Relaxed crystal structures

TaPt2 (Cmcm), relaxed in revTPSS:
{"group": "Cmcm", "cell": {"a": 8.406, "b": 4.79, "c": 4.714}, "sites": [["Ta", "4c", 0, 0.2236, 0.25], ["Pt", "8g", 0.163, 0.7108, 0.25]]}

HfTaPt4 (Amm2), relaxed in r2SCAN:
{"group": "Amm2", "cell": {"a": 4.801, "b": 8.539, "c": 4.852}, "sites": [["Ta", "2a", 0, 0, 0.232], ["Hf", "2b", 0.5, 0, 0.7657], ["Pt", "4d", 0, 0.1633, 0.7127], ["Pt", "4e", 0.5, 0.1596, 0.2743]]}

Hf2TaPt6 (Cmcm), relaxed in r2SCAN:
{"group": "Cmcm", "cell": {"a": 8.583, "b": 4.861, "c": 14.454}, "sites": [["Ta", "4c", 0, 0.2309, 0.25], ["Hf", "8f", 0, 0.766, 0.0826], ["Pt", "8g", 0.1615, 0.7127, 0.25], ["Pt", "16h", 0.1608, 0.2771, 0.0862]]}

Hf2TaPt6 (P4/mmm), relaxed in r2SCAN:
{"group": "P4/mmm", "cell": {"a": 4.013, "c": 36.36}, "sites": [["Hf", "1a", 0, 0, 0], ["Hf", "1c", 0.5, 0.5, 0], ["Pt", "4i", 0, 0.5, 0.0564], ["Hf", "2g", 0, 0, 0.1117], ["Pt", "2h", 0.5, 0.5, 0.1139], ["Pt", "4i", 0, 0.5, 0.1678], ["Hf", "2g", 0, 0, 0.2231], ["Pt", "2h", 0.5, 0.5, 0.222], ["Pt", "4i", 0, 0.5, 0.2794], ["Ta", "2g", 0, 0, 0.3338], ["Ta", "2h", 0.5, 0.5, 0.3339], ["Pt", "4i", 0, 0.5, 0.3883], ["Hf", "2g", 0, 0, 0.4444], ["Pt", "2h", 0.5, 0.5, 0.4458], ["Pt", "2e", 0, 0.5, 0.5]]}

Hf2TaPt6 (Cmcm), relaxed in r2SCAN:
{"group": "Cmcm", "cell": {"a": 25.787, "b": 4.863, "c": 4.807}, "sites": [["Ta", "4c", 0, 0.2309, 0.25], ["Hf", "8g", 0.3341, 0.2326, 0.25], ["Pt", "8g", 0.0524, 0.7174, 0.25], ["Pt", "8g", 0.2808, 0.7215, 0.25], ["Pt", "8g", 0.3899, 0.7162, 0.25]]}
